Relaxed crystal structures

Hf2PdH2 (I4/mmm), relaxed in r2SCAN:
{"group": "I4/mmm", "cell": {"a": 3.236, "c": 11.913}, "sites": [["Hf", "4e", 0, 0, 0.3578], ["Pd", "2a", 0, 0, 0], ["H", "4d", 0, 0.5, 0.25]]}

Ta2MoH2 (C2/m), relaxed in r2SCAN:
{"group": "I2/m", "cell": {"a": 3.401, "b": 3.329, "c": 9.995, "beta": 89.65}, "sites": [["Mo", "2a", 0, 0, 0], ["Ta", "4i", 0.9841, 0, 0.342], ["H", "4i", 0.231, 0, 0.1689]]}

Ta2MoH2 (I-4m2), relaxed in r2SCAN:
{"group": "I-4m2", "cell": {"a": 3.342, "c": 10.225}, "sites": [["Mo", "2a", 0, 0, 0], ["Ta", "4e", 0, 0, 0.3293], ["H", "4f", 0, 0.5, 0.0737]]}
